Relaxed structures from a DFT study of Be on In's site at the P core of the 90° Shockley partial in InP (F-43m)

They can include metastable forms and reference structures, such as a clean host or a free molecule. Learned potentials proposed many of the starting structures, and made any amorphous part.

The defect in the dipole's cell (BeIn287P288, charge -1), relaxed in r2SCAN:
576
Lattice="20.4103 -20.5032 0.021 22.9027 20.5032 -0.0398 0 0 16.707" pbc="T T T"
P 16.268 -14.1 0.013
In 18.689 -13.243 0.011
P 11.415 -10.686 0.027
P 18.673 -10.681 0.006
In 21.088 -9.823 0.004
P 21.144 -7.262 0.003
P 28.306 -7.257 -0.002
In 8.952 -6.371 0.018
In 23.555 -6.393 0.001
In 30.702 -6.409 0.024
P 37.681 -3.919 0.01
P 8.852 -3.814 0.016
P 23.714 -3.833 -0.004
P 30.781 -3.849 0.005
In 3.96 -2.98 0.008
In 18.938 -2.987 -0.004
In 26.125 -2.949 -0.002
In 1.098 0.426 0.005
In 8.183 0.405 0.036
P 36.849 2.928 0.018
P 22.072 2.99 -0.014
In 39.263 3.842 -0.016
In 17.377 3.901 -0.007
In 24.49 3.865 -0.016
P 17.439 6.445 0.003
P 24.599 6.422 -0.009
In 34.296 7.226 0.01
In 19.831 7.283 -0.007
In 27.022 7.266 -0.002
P 12.645 9.793 -0.016
P 19.839 9.834 0.002
P 27.053 9.828 -0.006
In 15.038 10.631 0.03
In 22.235 10.694 -0.01
In 29.476 10.676 0.011
P 29.441 13.241 -0.013
P 22.179 13.252 -0.014
In 17.382 14.036 0.001
In 24.584 14.105 -0.02
P 24.45 16.662 -0.036
In 19.626 17.496 -0.025
P 3.525 -0.442 0.068
P 31.884 6.314 0.054
P 15 13.177 0.087
In 14.55 0.592 0.195
In 31.879 3.715 0.18
In 33.163 -3.005 0.313
P 33.776 -0.534 1.052
In 12.058 0.594 1.461
P 35.914 -0.605 1.774
P 12.757 -3.722 1.929
In 12.674 -6.302 2.031
P 30.339 -0.407 2.008
In 25.413 0.444 1.987
In 40.831 0.445 2.045
P 11.424 3.037 2.012
In 6.751 3.896 2.032
In 13.786 3.942 2.046
In 9.062 7.284 2.028
P 22.83 20.057 2.049
P 17.615 -17.508 2.095
In 20.025 -16.649 2.098
P 19.91 -14.093 2.095
P 27.079 -14.06 2.066
In 14.997 -13.302 2.102
In 22.317 -13.237 2.092
P 15.026 -10.712 2.096
P 22.292 -10.678 2.088
P 29.446 -10.677 2.075
In 31.855 -9.892 2.085
In 10.215 -9.773 2.119
In 17.453 -9.837 2.096
In 24.692 -9.806 2.087
P 31.841 -7.357 2.088
P 17.518 -7.266 2.1
P 10.233 -7.183 2.104
P 24.744 -7.248 2.084
In 19.946 -6.407 2.092
In 27.146 -6.382 2.083
P 5.22 -3.818 2.108
P 20.109 -3.845 2.096
P 27.293 -3.821 2.071
In 36.478 -3.115 2.1
In 22.537 -2.965 2.078
In 7.645 -2.916 2.142
In 15.285 -2.929 2.058
In 29.694 -2.923 2.093
P 15.912 -0.442 2.117
P 22.965 -0.425 2.055
In 4.777 0.429 2.133
In 18.287 0.424 2.106
P 4.387 2.977 2.072
P 18.507 2.983 2.081
P 25.707 2.996 2.057
In 35.415 3.619 2.092
In 28.164 3.827 2.064
In 20.9 3.854 2.08
P 35.481 6.251 2.074
P 21.004 6.412 2.084
P 28.242 6.396 2.079
P 13.838 6.476 2.08
In 30.686 7.219 2.137
In 16.243 7.266 2.092
In 23.405 7.28 2.082
P 16.241 9.811 2.115
P 23.435 9.841 2.082
P 30.708 9.807 2.098
In 18.631 10.665 2.092
In 25.847 10.698 2.082
P 18.58 13.216 2.095
P 25.81 13.26 2.073
In 20.965 14.088 2.078
In 28.228 14.123 2.078
P 20.832 16.643 2.062
In 23.218 17.511 2.052
In 34.219 -6.527 2.218
P 7.232 -0.377 2.253
P 32.963 2.594 2.252
P 34.147 -3.999 2.402
Be 32.356 0.392 2.492
P 12.321 -0.419 3.855
In 28.93 0.434 3.964
In 37.055 0.419 3.99
P 30.672 -4.043 4.146
In 26.123 -2.968 4.146
In 11.647 -2.886 4.088
P 26.52 -0.428 4.102
P 39.549 -0.436 4.062
P 14.922 2.973 4.119
P 36.823 2.963 4.143
P 7.873 3.105 4.142
In 39.26 3.83 4.13
In 10.264 3.939 4.11
P 10.254 6.482 4.118
P 24.433 16.649 4.145
In 19.623 17.53 4.135
P 21.222 -17.518 4.184
In 23.623 -16.66 4.185
P 16.267 -14.111 4.182
P 23.505 -14.104 4.18
In 18.687 -13.251 4.18
In 25.899 -13.246 4.172
P 11.419 -10.699 4.195
P 18.677 -10.689 4.178
P 25.857 -10.693 4.173
In 28.253 -9.858 4.166
In 13.829 -9.779 4.172
In 21.091 -9.829 4.175
P 21.15 -7.27 4.173
P 28.258 -7.316 4.17
P 13.862 -7.191 4.152
In 30.668 -6.561 4.179
In 16.313 -6.369 4.182
In 23.557 -6.394 4.167
In 9.031 -6.241 4.195
P 37.688 -3.895 4.194
P 16.438 -3.804 4.189
P 23.713 -3.839 4.16
P 9.066 -3.633 4.2
In 3.935 -2.991 4.187
In 18.908 -2.965 4.176
P 3.531 -0.448 4.177
P 19.374 -0.434 4.233
In 1.124 0.433 4.154
In 14.719 0.399 4.193
In 21.808 0.436 4.173
P 22.088 2.989 4.163
P 29.345 2.961 4.176
In 17.311 3.831 4.161
In 24.508 3.857 4.15
P 31.886 6.284 4.228
P 17.406 6.391 4.179
P 24.616 6.421 4.163
In 34.297 7.209 4.157
In 12.651 7.292 4.167
In 19.801 7.251 4.171
In 27.037 7.279 4.164
P 12.637 9.831 4.172
P 19.825 9.807 4.176
P 27.079 9.85 4.165
In 15.046 10.623 4.211
In 22.22 10.678 4.171
In 29.506 10.724 4.175
P 22.17 13.236 4.165
P 29.51 13.309 4.16
In 17.384 14.054 4.184
In 24.573 14.094 4.159
In 31.866 3.671 4.278
P 15.018 13.16 4.263
In 8.356 0.586 4.383
In 32.937 -3.019 4.457
P 32.287 -0.514 4.875
In 10.843 0.587 5.652
P 30.261 -0.604 5.881
P 27.223 -3.876 6.249
In 29.622 -3.084 6.21
In 22.548 -2.972 6.249
P 36.139 -0.504 6.152
In 40.803 0.432 6.152
In 25.408 0.455 6.217
P 11.429 3.037 6.175
P 25.692 3.005 6.249
In 20.891 3.84 6.247
In 13.819 3.858 6.222
In 28.132 3.854 6.237
P 13.832 6.415 6.237
In 9.064 7.281 6.219
P 25.8 13.243 6.246
In 20.964 14.096 6.25
In 28.217 14.101 6.242
P 20.824 16.655 6.227
In 23.213 17.523 6.23
P 22.838 20.074 6.198
P 17.587 -17.517 6.262
In 20.006 -16.663 6.268
P 19.898 -14.104 6.271
P 27.079 -14.064 6.274
In 15.062 -13.23 6.27
In 22.307 -13.249 6.269
P 15.052 -10.66 6.258
P 22.279 -10.689 6.267
P 29.448 -10.675 6.257
In 31.851 -9.865 6.285
In 10.218 -9.778 6.279
In 17.478 -9.816 6.264
In 24.679 -9.821 6.258
P 17.535 -7.255 6.256
P 24.718 -7.267 6.26
P 31.842 -7.326 6.293
P 10.233 -7.187 6.279
In 19.961 -6.402 6.259
In 27.121 -6.429 6.258
In 12.673 -6.304 6.263
P 5.2 -3.848 6.266
P 20.121 -3.846 6.251
P 12.745 -3.718 6.27
In 36.498 -3.049 6.276
In 7.612 -2.923 6.266
In 15.253 -2.914 6.3
P 6.987 -0.435 6.317
P 22.988 -0.435 6.251
In 4.617 0.423 6.3
In 18.129 0.431 6.306
P 4.378 2.982 6.26
P 18.484 2.978 6.254
In 35.621 3.826 6.28
In 6.752 3.888 6.258
P 20.999 6.402 6.257
P 28.235 6.415 6.26
P 35.551 6.393 6.255
In 16.227 7.248 6.269
In 30.679 7.232 6.286
In 23.404 7.267 6.25
P 16.237 9.798 6.296
P 23.432 9.828 6.256
P 30.706 9.816 6.265
In 18.629 10.653 6.264
In 25.844 10.682 6.253
P 18.585 13.204 6.264
In 34.227 -6.497 6.358
P 15.666 -0.376 6.416
P 33.21 2.919 6.424
P 34.171 -3.956 6.461
In 33.809 0.415 6.719
P 10.573 -0.437 8.03
In 29.186 0.428 8.139
P 26.679 -0.428 8.244
In 37.349 0.41 8.185
In 25.891 -13.2 8.346
P 25.872 -10.65 8.348
In 28.276 -9.813 8.343
P 28.304 -7.259 8.35
P 13.898 -7.231 8.329
In 16.339 -6.396 8.349
In 23.554 -6.393 8.349
P 16.494 -3.841 8.344
P 23.712 -3.833 8.342
In 18.941 -2.985 8.346
In 26.123 -2.952 8.328
In 11.272 -2.906 8.26
P 19.381 -0.451 8.34
P 39.738 -0.452 8.291
In 21.79 0.439 8.318
P 7.93 2.981 8.324
P 22.074 2.99 8.339
P 29.399 2.975 8.301
P 15.001 3.107 8.334
In 10.29 3.894 8.275
In 17.377 3.902 8.347
In 24.493 3.863 8.334
In 39.284 3.852 8.329
P 10.251 6.443 8.3
P 24.602 6.42 8.345
In 34.307 7.245 8.346
In 12.652 7.253 8.324
In 19.831 7.284 8.348
P 12.643 9.795 8.336
P 27.054 9.827 8.348
In 22.234 10.695 8.345
P 29.443 13.238 8.338
P 22.178 13.253 8.34
In 24.583 14.105 8.334
P 24.448 16.662 8.318
In 19.629 17.496 8.326
P 21.209 -17.521 8.36
In 23.608 -16.659 8.363
P 16.277 -14.091 8.364
P 23.507 -14.099 8.357
In 18.697 -13.238 8.362
P 11.418 -10.672 8.377
P 18.676 -10.676 8.359
In 13.843 -9.802 8.353
In 21.091 -9.821 8.355
P 21.144 -7.26 8.354
In 8.953 -6.371 8.37
In 30.702 -6.417 8.37
P 30.782 -3.853 8.351
P 37.686 -3.929 8.354
P 8.852 -3.815 8.369
In 3.959 -2.981 8.362
P 3.524 -0.442 8.423
In 1.096 0.426 8.361
In 8.182 0.405 8.39
P 36.873 2.941 8.354
P 17.439 6.446 8.357
P 31.886 6.352 8.391
In 27.025 7.265 8.35
P 19.837 9.836 8.356
In 15.035 10.638 8.381
In 29.479 10.671 8.356
P 14.995 13.186 8.433
In 17.383 14.028 8.35
In 14.551 0.593 8.549
In 31.877 3.77 8.456
In 33.185 -3.079 8.636
P 33.919 -0.607 9.222
In 12.059 0.594 9.815
P 35.982 -0.625 10.098
P 12.759 -3.719 10.282
P 30.055 -0.49 10.346
In 25.413 0.445 10.327
P 19.908 -14.095 10.449
P 27.078 -14.06 10.42
In 22.315 -13.241 10.445
P 15.036 -10.688 10.449
P 22.285 -10.684 10.441
P 29.445 -10.677 10.428
In 31.855 -9.892 10.438
In 17.463 -9.825 10.449
In 24.685 -9.818 10.441
P 31.84 -7.355 10.441
P 24.724 -7.263 10.437
In 19.949 -6.403 10.444
In 27.124 -6.415 10.434
In 12.676 -6.299 10.384
P 27.234 -3.858 10.423
P 20.109 -3.842 10.447
In 22.537 -2.965 10.426
In 29.632 -3.03 10.44
In 15.288 -2.928 10.411
P 22.966 -0.426 10.404
In 40.831 0.446 10.406
P 4.385 2.976 10.426
P 11.424 3.038 10.365
P 18.508 2.982 10.434
P 25.715 2.994 10.41
In 35.536 3.716 10.44
In 28.173 3.818 10.417
In 6.75 3.896 10.386
In 13.785 3.943 10.399
In 20.901 3.853 10.433
P 35.505 6.316 10.427
P 21.005 6.411 10.437
P 28.246 6.389 10.432
P 13.837 6.478 10.433
In 9.061 7.284 10.381
In 16.241 7.27 10.445
In 23.407 7.279 10.436
P 23.436 9.84 10.435
In 18.63 10.665 10.447
In 25.848 10.697 10.435
P 18.578 13.217 10.45
P 25.81 13.259 10.427
In 20.963 14.088 10.432
In 28.23 14.12 10.431
P 20.829 16.644 10.417
In 23.216 17.511 10.407
P 22.829 20.057 10.408
P 17.616 -17.507 10.45
In 20.027 -16.65 10.453
In 15.026 -13.269 10.455
In 10.217 -9.768 10.471
P 17.522 -7.257 10.452
P 10.234 -7.179 10.457
P 5.22 -3.821 10.462
In 36.503 -3.136 10.455
In 7.644 -2.917 10.496
P 15.916 -0.44 10.47
In 4.775 0.429 10.488
In 18.293 0.423 10.458
In 30.682 7.23 10.485
P 16.237 9.816 10.467
P 30.708 9.815 10.45
In 34.221 -6.532 10.575
P 7.231 -0.378 10.607
P 33.031 2.882 10.608
P 34.157 -3.997 10.763
In 32.363 0.406 10.999
P 12.323 -0.419 12.208
In 11.648 -2.886 12.442
P 39.536 -0.437 12.421
In 28.841 0.43 12.386
In 37.043 0.42 12.37
P 21.22 -17.52 12.541
In 23.621 -16.662 12.54
P 16.27 -14.109 12.538
P 23.502 -14.107 12.534
In 18.69 -13.25 12.535
In 25.898 -13.25 12.526
P 18.675 -10.689 12.532
P 25.852 -10.698 12.527
In 28.25 -9.867 12.521
In 13.834 -9.771 12.529
In 21.089 -9.832 12.53
P 21.143 -7.272 12.527
P 28.249 -7.326 12.525
P 13.864 -7.185 12.506
In 30.661 -6.582 12.539
In 16.316 -6.366 12.537
In 23.548 -6.4 12.523
In 9.032 -6.241 12.55
P 30.643 -4.06 12.516
P 16.441 -3.801 12.543
P 23.693 -3.844 12.516
In 3.934 -2.992 12.541
In 18.911 -2.965 12.531
In 26.099 -2.982 12.51
P 3.529 -0.449 12.533
P 26.455 -0.436 12.476
In 1.121 0.431 12.514
In 14.721 0.399 12.546
In 21.815 0.434 12.528
P 29.358 2.95 12.534
P 14.922 2.973 12.472
P 22.091 2.988 12.515
P 36.836 2.967 12.514
P 7.872 3.104 12.496
In 17.311 3.831 12.513
In 39.275 3.832 12.492
In 10.264 3.94 12.464
In 24.51 3.853 12.504
P 17.406 6.391 12.531
P 24.618 6.418 12.516
P 10.253 6.482 12.472
In 34.308 7.229 12.525
In 12.65 7.293 12.521
In 19.801 7.251 12.524
In 27.04 7.277 12.518
P 12.636 9.832 12.526
P 19.824 9.808 12.53
P 27.081 9.848 12.518
In 22.22 10.678 12.524
In 29.507 10.722 12.533
P 22.17 13.236 12.519
P 29.511 13.307 12.515
In 17.383 14.049 12.544
In 24.573 14.094 12.513
P 24.432 16.649 12.5
In 19.624 17.528 12.493
P 11.421 -10.684 12.552
P 37.69 -3.899 12.562
P 9.067 -3.633 12.554
P 19.379 -0.433 12.587
P 31.879 6.342 12.601
In 15.044 10.624 12.566
P 15.015 13.164 12.624
In 8.357 0.585 12.735
In 31.856 3.758 12.703
In 32.929 -3.114 12.852
P 32.258 -0.628 13.489
In 10.844 0.587 14.004
P 30.178 -0.621 14.302
P 36.077 -0.506 14.52
In 40.787 0.429 14.516
P 11.429 3.037 14.528
P 17.585 -17.52 14.627
In 20.004 -16.665 14.627
P 19.895 -14.106 14.627
P 27.079 -14.065 14.628
In 22.305 -13.252 14.624
In 15.059 -13.232 14.627
P 15.05 -10.662 14.613
P 22.275 -10.693 14.622
P 29.448 -10.676 14.613
In 31.851 -9.868 14.641
In 10.218 -9.777 14.641
In 17.477 -9.818 14.619
In 24.675 -9.827 14.613
P 17.534 -7.257 14.611
P 24.709 -7.274 14.615
P 10.233 -7.187 14.635
In 19.959 -6.404 14.616
In 27.112 -6.442 14.616
In 12.673 -6.304 14.62
P 27.193 -3.89 14.612
P 5.2 -3.848 14.619
P 20.118 -3.848 14.609
P 12.746 -3.718 14.624
In 29.587 -3.113 14.59
In 22.544 -2.974 14.613
In 36.492 -3.046 14.638
In 7.612 -2.923 14.62
P 22.979 -0.436 14.617
In 25.395 0.458 14.61
P 4.378 2.982 14.614
P 18.484 2.978 14.606
P 25.692 3.005 14.605
In 20.891 3.839 14.599
In 28.134 3.849 14.602
In 35.617 3.823 14.649
In 6.753 3.887 14.612
In 13.819 3.857 14.575
P 13.832 6.415 14.59
P 20.999 6.401 14.609
P 28.233 6.412 14.616
P 35.547 6.39 14.616
In 16.227 7.247 14.622
In 9.063 7.28 14.574
In 23.404 7.266 14.602
P 16.237 9.796 14.649
P 23.432 9.827 14.608
P 30.704 9.822 14.629
In 18.629 10.653 14.619
In 25.845 10.681 14.605
P 18.585 13.205 14.623
P 25.801 13.242 14.598
In 20.964 14.096 14.604
In 28.218 14.101 14.596
P 20.824 16.655 14.584
In 23.212 17.524 14.585
P 22.828 20.073 14.555
P 31.84 -7.329 14.654
In 34.226 -6.505 14.73
In 15.254 -2.914 14.654
P 6.989 -0.435 14.67
In 4.619 0.423 14.654
In 18.131 0.43 14.659
In 30.672 7.241 14.677
P 15.667 -0.377 14.769
P 33.202 2.921 14.807
P 34.172 -3.962 14.868
In 33.793 0.437 15.272
P 10.574 -0.437 16.382
In 11.272 -2.906 16.614
P 39.707 -0.454 16.65
P 26.692 -0.428 16.623
In 29.206 0.421 16.605
In 37.306 0.394 16.557
In 10.291 3.894 16.628
P 21.212 -17.522 16.715
In 23.609 -16.658 16.717
P 23.507 -14.098 16.712
In 25.891 -13.199 16.701
P 25.873 -10.649 16.702
In 13.838 -9.811 16.711
In 28.276 -9.811 16.699
P 13.896 -7.238 16.684
In 16.336 -6.4 16.705
P 16.491 -3.845 16.699
P 19.375 -0.452 16.697
In 21.782 0.44 16.681
P 7.93 2.981 16.678
P 29.387 2.974 16.663
P 15.001 3.107 16.687
P 10.251 6.442 16.654
In 12.653 7.251 16.678
